Relaxed structures: P4/nmm LaOBr(001) on P63/mmc WSe2(0001)

5 cells of LaOBr(001) on 9 of WSe2(0001), with [110] along [1-100]; the film is strained by +1.4% and −2.5% in the plane and +1.3% along its normal. The learned potential PET-MAD placed the film on the substrate, for up to three pairs of terminations. DFT then relaxed up to 6 Å on each side of the interface, with the rest of the substrate held and the rest of the film rigid, and the same atoms of each slab alone.

The interface (30 Br, 30 La, 30 O, 72 Se and 36 W atoms), relaxed in r2SCAN+rVV10:
198
Lattice="0 5.7146 0 -14.8469 -2.8573 0 0 0 60.48" pbc="T T F"
Se -13.191 -1.912 6.668
Se -14.841 0.946 6.668
Se -11.541 0.946 6.668
Se -8.242 0.946 6.668
Se -4.942 0.946 6.668
Se -1.643 0.946 6.668
Se -9.892 3.803 6.668
Se -6.592 3.803 6.668
Se -3.293 3.803 6.668
W -14.843 -0.959 8.331
W -11.544 -0.959 8.331
W -8.245 -0.959 8.331
W -13.194 1.898 8.331
W -9.894 1.898 8.331
W -6.595 1.898 8.331
W -3.296 1.898 8.331
W -4.945 4.755 8.331
W -1.646 4.755 8.331
Se -13.193 -1.912 9.992
Se -14.843 0.945 9.992
Se -11.544 0.945 9.992
Se -8.245 0.945 9.992
Se -4.945 0.945 9.992
Se -1.646 0.945 9.992
Se -9.894 3.803 9.992
Se -6.595 3.802 9.992
Se -3.296 3.803 9.992
Se -11.548 -0.952 13.308
Se -8.248 -0.952 13.308
Se -4.949 -0.952 13.308
Se -13.197 1.905 13.308
Se -9.898 1.905 13.308
Se -6.599 1.905 13.308
Se -3.299 1.905 13.308
Se 0 1.905 13.308
Se -1.65 4.762 13.308
W -13.197 -1.905 14.974
W -9.898 -1.905 14.974
W -11.548 0.952 14.974
W -8.248 0.952 14.974
W -4.949 0.952 14.974
W -1.65 0.952 14.974
W -6.599 3.81 14.974
W -3.299 3.81 14.974
W 0 3.81 14.974
Se -11.548 -0.952 16.64
Se -8.248 -0.952 16.64
Se -4.949 -0.952 16.64
Se -13.197 1.905 16.64
Se -9.898 1.905 16.64
Se -6.599 1.905 16.64
Se -3.299 1.905 16.64
Se 0 1.905 16.64
Se -1.65 4.762 16.64
Se -13.197 -1.905 19.849
Se -9.898 -1.905 19.849
Se -11.548 0.952 19.849
Se -8.248 0.952 19.849
Se -4.949 0.952 19.849
Se -1.65 0.952 19.849
Se -6.599 3.81 19.849
Se -3.299 3.81 19.849
Se 0 3.81 19.849
W -11.548 -0.952 21.516
W -8.248 -0.952 21.516
W -4.949 -0.952 21.516
W -13.197 1.905 21.516
W -9.898 1.905 21.516
W -6.599 1.905 21.516
W -3.299 1.905 21.516
W 0 1.905 21.516
W -1.65 4.762 21.516
Se -13.197 -1.905 23.182
Se -9.898 -1.905 23.182
Se -11.548 0.952 23.182
Se -8.248 0.952 23.182
Se -4.949 0.952 23.182
Se -1.65 0.952 23.182
Se -6.599 3.81 23.182
Se -3.299 3.81 23.182
Se 0 3.81 23.182
Se -11.559 -0.976 26.466
Se -8.257 -0.974 26.465
Se -13.206 1.88 26.467
Se -9.907 1.883 26.465
Se -6.606 1.881 26.466
Se -3.309 1.882 26.465
Se -0.008 1.882 26.465
Se -4.96 4.737 26.467
Se -1.659 4.741 26.465
W -13.207 -1.931 28.134
W -11.555 0.927 28.133
W -8.257 0.931 28.131
W -4.957 0.927 28.134
W -1.659 0.933 28.13
W -9.908 3.789 28.131
W -6.61 3.784 28.133
W -3.308 3.787 28.132
W -0.01 3.786 28.132
Se -11.559 -0.979 29.799
Se -8.26 -0.971 29.797
Se -13.206 1.873 29.796
Se -9.905 1.888 29.796
Se -6.605 1.876 29.798
Se -3.308 1.883 29.799
Se -0.009 1.881 29.799
Se -4.961 4.731 29.797
Se -1.66 4.747 29.795
Br -13.404 -2.445 33.215
Br -10.434 0.388 33.212
Br -4.495 0.408 33.214
Br -1.526 3.238 33.21
Br -7.466 3.253 33.213
La -13.404 0.394 34.801
La -7.465 0.394 34.801
La -1.526 0.395 34.802
La -10.434 3.252 34.801
La -4.495 3.252 34.801
O -11.919 -1.034 36.004
O -8.95 -1.034 36.003
O -5.98 -1.034 36.002
O -11.919 1.823 36.001
O -8.949 1.823 36.002
O -5.98 1.823 36.003
O -3.01 1.823 36.004
O -0.042 1.823 36.005
O -3.011 4.68 36.001
O -0.041 4.68 36.001
La -13.404 -2.463 37.209
La -10.434 0.394 37.209
La -4.495 0.394 37.209
La -7.465 3.252 37.209
La -1.526 3.252 37.209
Br -13.404 0.395 38.714
Br -7.465 0.394 38.714
Br -1.526 0.395 38.714
Br -10.434 3.252 38.714
Br -4.495 3.252 38.714
Br -13.404 -2.462 40.778
Br -10.434 0.395 40.778
Br -4.495 0.395 40.778
Br -7.465 3.252 40.778
Br -1.526 3.252 40.778
La -13.405 0.396 42.289
La -7.466 0.396 42.289
La -1.528 0.396 42.289
La -10.436 3.253 42.289
La -4.497 3.253 42.289
O -11.92 -1.033 43.495
O -8.952 -1.032 43.493
O -5.982 -1.033 43.495
O -11.922 1.825 43.493
O -8.951 1.824 43.495
O -5.983 1.825 43.493
O -3.012 1.824 43.495
O -0.044 1.825 43.493
O -3.014 4.682 43.493
O -0.043 4.682 43.495
La -13.404 -2.46 44.698
La -10.435 0.398 44.698
La -4.496 0.398 44.698
La -7.465 3.255 44.698
La -1.526 3.255 44.698
Br -13.404 0.395 46.21
Br -7.465 0.394 46.21
Br -1.526 0.395 46.21
Br -10.434 3.252 46.21
Br -4.495 3.252 46.21
Br -13.404 -2.462 48.274
Br -10.434 0.395 48.274
Br -4.495 0.395 48.274
Br -7.465 3.252 48.274
Br -1.526 3.252 48.274
La -13.406 0.398 49.777
La -7.467 0.398 49.777
La -1.528 0.398 49.777
La -10.436 3.256 49.777
La -4.497 3.256 49.777
O -11.915 -1.033 50.989
O -8.948 -1.031 50.988
O -5.976 -1.033 50.989
O -11.918 1.826 50.988
O -8.945 1.825 50.989
O -5.979 1.826 50.988
O -3.006 1.825 50.989
O -0.04 1.826 50.988
O -3.01 4.683 50.988
O -0.037 4.682 50.989
La -13.402 -2.46 52.194
La -10.433 0.397 52.194
La -4.494 0.397 52.194
La -7.463 3.254 52.194
La -1.524 3.254 52.194
Br -13.403 0.395 53.796
Br -7.464 0.395 53.796
Br -1.526 0.395 53.796
Br -10.434 3.252 53.796
Br -4.495 3.252 53.796

The strained slab of P4/nmm LaOBr(001) alone (30 Br, 30 La and 30 O atoms), relaxed in r2SCAN+rVV10:
90
Lattice="0 5.7146 0 -14.8469 -2.8573 0 0 0 34.56" pbc="T T F"
Br -13.403 -2.471 6.984
Br -10.434 0.387 6.984
Br -4.495 0.386 6.984
Br -7.464 3.244 6.984
Br -1.526 3.244 6.984
La -13.404 0.388 8.583
La -7.465 0.387 8.583
La -1.527 0.388 8.583
La -10.435 3.245 8.583
La -4.496 3.245 8.583
O -11.919 -1.042 9.786
O -8.949 -1.042 9.786
O -5.98 -1.042 9.786
O -11.918 1.815 9.785
O -8.949 1.815 9.786
O -5.98 1.815 9.786
O -3.01 1.815 9.786
O -0.041 1.815 9.786
O -3.01 4.672 9.786
O -0.041 4.673 9.786
La -13.404 -2.47 10.99
La -10.434 0.387 10.99
La -4.496 0.387 10.99
La -7.465 3.244 10.99
La -1.527 3.245 10.99
Br -13.404 0.386 12.502
Br -7.465 0.386 12.502
Br -1.526 0.386 12.502
Br -10.434 3.243 12.502
Br -4.495 3.243 12.502
Br -13.404 -2.471 14.566
Br -10.434 0.386 14.566
Br -4.495 0.386 14.566
Br -7.465 3.244 14.566
Br -1.526 3.244 14.566
La -13.405 0.387 16.076
La -7.466 0.387 16.076
La -1.528 0.387 16.076
La -10.436 3.244 16.076
La -4.497 3.244 16.076
O -11.92 -1.042 17.283
O -8.952 -1.041 17.28
O -5.982 -1.042 17.283
O -11.922 1.816 17.28
O -8.951 1.816 17.283
O -5.983 1.816 17.28
O -3.012 1.816 17.283
O -0.044 1.816 17.28
O -3.014 4.673 17.28
O -0.043 4.673 17.283
La -13.404 -2.468 18.486
La -10.435 0.389 18.486
La -4.496 0.389 18.486
La -7.465 3.246 18.486
La -1.526 3.246 18.486
Br -13.404 0.386 19.997
Br -7.465 0.386 19.997
Br -1.526 0.386 19.997
Br -10.434 3.243 19.997
Br -4.495 3.243 19.997
Br -13.404 -2.471 22.061
Br -10.434 0.386 22.061
Br -4.495 0.386 22.061
Br -7.465 3.244 22.061
Br -1.526 3.244 22.061
La -13.406 0.39 23.564
La -7.467 0.39 23.564
La -1.528 0.39 23.564
La -10.436 3.247 23.564
La -4.497 3.247 23.564
O -11.915 -1.041 24.777
O -8.948 -1.04 24.775
O -5.976 -1.041 24.777
O -11.918 1.817 24.775
O -8.945 1.816 24.777
O -5.979 1.817 24.775
O -3.006 1.816 24.777
O -0.04 1.817 24.775
O -3.01 4.675 24.775
O -0.037 4.673 24.777
La -13.402 -2.469 25.981
La -10.433 0.388 25.981
La -4.494 0.388 25.981
La -7.463 3.246 25.981
La -1.524 3.246 25.981
Br -13.403 0.386 27.583
Br -7.464 0.386 27.583
Br -1.526 0.386 27.583
Br -10.434 3.244 27.583
Br -4.495 3.244 27.583
